Relaxed structures: C2/m NbAs2(20-1) on Fm-3m TiN(100)

4 cells of NbAs2(20-1) on 10 of TiN(100), with [010] along [01-3]; the film is strained by −1.7% and −2.4% in the plane and +1.2% along its normal. The learned potential PET-MAD placed the film on the substrate, for up to three pairs of terminations. DFT then relaxed up to 6 Å on each side of the interface, with the rest of the substrate held and the rest of the film rigid, and the same atoms of each slab alone.

The interface (48 As, 60 N, 24 Nb and 60 Ti atoms), relaxed in r2SCAN+rVV10:
192
Lattice="2.9929 5.9858 0 -11.9716 5.9858 0 0 0 38.4" pbc="T T F"
N -5.984 2.993 6.556
N -2.991 2.993 6.556
N 0.001 2.992 6.556
N -11.97 5.985 6.556
N -8.977 5.985 6.556
N -5.984 5.985 6.556
N -2.991 5.985 6.556
N 0.001 5.985 6.556
N -8.977 8.978 6.556
N -5.984 8.978 6.556
Ti -1.496 1.494 6.738
Ti -7.482 4.487 6.738
Ti -4.489 4.487 6.738
Ti -1.496 4.487 6.738
Ti 1.497 4.487 6.738
Ti -10.475 7.48 6.738
Ti -7.482 7.48 6.738
Ti -4.489 7.48 6.738
Ti -1.496 7.48 6.738
Ti -7.482 10.473 6.738
N -1.497 1.495 8.719
Ti -2.995 2.991 8.739
Ti -0.002 2.991 8.739
N -7.482 4.488 8.719
N -4.49 4.488 8.719
N -1.497 4.488 8.719
N 1.496 4.488 8.719
Ti -8.981 5.984 8.739
Ti -5.988 5.984 8.739
Ti -2.995 5.984 8.739
Ti -0.002 5.984 8.739
Ti 2.991 5.984 8.739
N -10.475 7.48 8.719
N -7.482 7.48 8.719
N -4.49 7.48 8.719
N -1.497 7.48 8.719
Ti -8.981 8.977 8.739
Ti -5.988 8.977 8.739
Ti -2.995 8.977 8.739
N -7.482 10.473 8.719
Ti -1.499 1.496 10.819
N -2.993 2.992 10.849
N 0 2.992 10.849
Ti -7.485 4.489 10.819
Ti -4.492 4.489 10.819
Ti -1.499 4.489 10.819
Ti 1.494 4.489 10.819
N -8.979 5.984 10.849
N -5.986 5.984 10.849
N -2.993 5.984 10.849
N 0 5.984 10.849
N 2.992 5.984 10.849
Ti -10.478 7.482 10.819
Ti -7.485 7.482 10.819
Ti -4.492 7.482 10.819
Ti -1.499 7.482 10.819
N -8.979 8.977 10.849
N -5.986 8.977 10.849
N -2.993 8.977 10.849
Ti -7.485 10.475 10.819
N -1.495 1.504 12.925
N -7.49 4.485 12.925
N -4.494 4.492 12.918
N -1.495 4.494 12.917
N 1.497 4.496 12.927
N -10.478 7.486 12.933
N -7.489 7.48 12.928
N -4.498 7.48 12.92
N -1.499 7.486 12.918
Ti -2.997 8.98 12.947
N -7.485 10.474 12.936
Ti 0.002 0.005 12.968
Ti -2.991 3 12.955
Ti 0.004 2.997 12.961
Ti -8.987 5.982 12.965
Ti -5.995 5.975 12.955
Ti -3.001 5.989 12.959
Ti 0.002 5.996 12.954
Ti -8.983 8.984 12.977
Ti -5.996 8.976 12.968
Ti -1.489 1.509 15.046
Ti -4.509 4.474 15.033
Ti -1.484 4.509 15.038
Ti -4.507 7.493 15.038
Ti -1.492 7.507 15.039
N 0.003 0.014 15.105
N -2.988 3.008 15.08
N 0.007 3.01 15.112
Ti -7.493 4.476 15.05
Ti 1.493 4.515 15.054
N -8.986 5.976 15.094
N -5.993 5.974 15.081
N -2.998 5.994 15.072
N 0.001 6.009 15.07
Ti -10.474 7.48 15.068
Ti -7.495 7.463 15.058
N -8.987 8.984 15.106
N -6.008 8.972 15.106
N -3.006 8.974 15.077
Ti -7.49 10.484 15.074
N -1.503 1.537 17.107
Ti -2.975 3.027 17.136
N -7.467 4.447 17.108
N -4.465 4.473 17.105
N -1.48 4.558 17.081
N 1.485 4.551 17.123
Ti -3 6.005 17.075
N -7.508 7.431 17.11
N -4.522 7.458 17.097
N -1.517 7.512 17.101
Ti -9.021 8.998 17.134
Ti 0.001 0.062 17.194
Ti -0.025 3.031 17.175
Ti -8.945 5.942 17.189
Ti -5.954 5.948 17.169
Ti -0.002 6.042 17.151
N -10.46 7.494 17.151
Ti -6.023 8.907 17.181
Ti -3.018 8.968 17.189
N -7.505 10.472 17.19
As -1.851 3.714 19.797
As -8.542 5.344 19.799
As -5.183 5.526 19.785
As -0.316 6.722 19.796
As -6.933 8.326 19.802
As -3.608 8.492 19.806
As 0.033 0.945 19.872
As 1.546 3.868 19.928
Nb -4.243 3.128 20.653
Nb -2.78 6.137 20.652
Nb -9.458 7.625 20.675
Nb -8.003 10.63 20.651
Nb -1.768 1.858 21.736
Nb -0.285 4.862 21.721
Nb -6.96 6.408 21.718
Nb -5.466 9.411 21.716
As 0.7 2.529 22.346
As -6.014 4.05 22.347
As 2.191 5.509 22.351
As -4.53 7.052 22.369
As -2.768 4.257 22.577
As -9.481 5.769 22.584
As -1.27 7.25 22.581
As -7.974 8.766 22.585
As -1.982 2.008 24.471
As -0.492 5.006 24.464
As -7.216 6.506 24.467
As -5.721 9.498 24.469
As -5.454 3.744 24.684
As -3.958 6.737 24.684
As -10.692 8.233 24.684
As -9.195 11.226 24.684
Nb -2.974 4.377 25.301
Nb -9.708 5.874 25.301
Nb -1.478 7.37 25.301
Nb -8.212 8.867 25.301
Nb -0.501 3.147 26.428
Nb -7.235 4.643 26.428
Nb 0.995 6.14 26.428
Nb -5.739 7.636 26.428
As -4.759 5.273 27.042
As -11.493 6.77 27.042
As -3.262 8.266 27.042
As -9.996 9.763 27.042
As -2.981 2.517 27.263
As -1.485 5.509 27.263
As -8.219 7.006 27.263
As -6.722 9.999 27.263
As -0.71 3.255 29.151
As -7.444 4.751 29.151
As 0.787 6.248 29.151
As -5.947 7.744 29.151
As -4.199 5 29.368
As -10.933 6.496 29.368
As -2.703 7.992 29.368
As -9.437 9.489 29.368
Nb -3.215 2.639 29.965
Nb -1.719 5.632 29.965
Nb -8.453 7.128 29.965
Nb -6.956 10.121 29.965
Nb -0.718 1.391 31.098
Nb 0.779 4.384 31.098
Nb -5.955 5.881 31.098
Nb -4.459 8.874 31.098
As -5.001 3.535 31.737
As -3.505 6.528 31.737
As -10.239 8.024 31.737
As -8.743 11.017 31.737
As -1.676 3.741 31.916
As -8.41 5.237 31.916
As -0.18 6.734 31.916
As -6.914 8.23 31.916

The strained slab of C2/m NbAs2(20-1) alone (48 As and 24 Nb atoms), relaxed in r2SCAN+rVV10:
72
Lattice="2.9929 5.9858 0 -11.9716 5.9858 0 0 0 25.6" pbc="T T F"
As -1.77 3.802 6.752
As -8.503 5.298 6.751
As -0.273 6.795 6.752
As -7.006 8.291 6.751
As 0.03 1.031 6.861
As 1.527 4.024 6.861
As -5.208 5.521 6.86
As -3.712 8.514 6.86
Nb -4.253 3.173 7.568
Nb -2.757 6.166 7.568
Nb -9.49 7.662 7.568
Nb -7.994 10.655 7.568
Nb -1.785 1.939 8.703
Nb -0.289 4.932 8.703
Nb -7.022 6.428 8.703
Nb -5.526 9.421 8.703
As 0.697 2.569 9.249
As -6.038 4.065 9.249
As 2.193 5.562 9.249
As -4.541 7.058 9.249
As -2.783 4.308 9.504
As -9.517 5.805 9.504
As -1.287 7.301 9.504
As -8.02 8.798 9.504
As -2.001 2.049 11.414
As -0.504 5.042 11.414
As -7.238 6.538 11.414
As -5.742 9.531 11.414
As -5.476 3.781 11.627
As -3.979 6.774 11.627
As -10.713 8.271 11.627
As -9.217 11.263 11.627
Nb -2.996 4.415 12.244
Nb -9.73 5.911 12.244
Nb -1.499 7.408 12.244
Nb -8.233 8.904 12.244
Nb -0.523 3.184 13.372
Nb -7.257 4.681 13.372
Nb 0.974 6.177 13.372
Nb -5.76 7.674 13.372
As -4.78 5.311 13.985
As -11.514 6.807 13.985
As -3.284 8.304 13.985
As -10.018 9.8 13.985
As -3.003 2.554 14.206
As -1.506 5.547 14.206
As -8.24 7.043 14.206
As -6.744 10.036 14.206
As -0.731 3.292 16.095
As -7.465 4.789 16.095
As 0.765 6.285 16.095
As -5.969 7.782 16.095
As -4.221 5.037 16.311
As -10.955 6.533 16.311
As -2.724 8.03 16.311
As -9.458 9.526 16.311
Nb -3.237 2.676 16.908
Nb -1.74 5.669 16.908
Nb -8.474 7.165 16.908
Nb -6.978 10.158 16.908
Nb -0.739 1.429 18.041
Nb 0.757 4.422 18.041
Nb -5.977 5.918 18.041
Nb -4.48 8.911 18.041
As -5.023 3.572 18.68
As -3.527 6.565 18.68
As -10.261 8.062 18.68
As -8.764 11.055 18.68
As -1.698 3.778 18.858
As -8.432 5.274 18.858
As -0.201 6.771 18.858
As -6.935 8.267 18.858
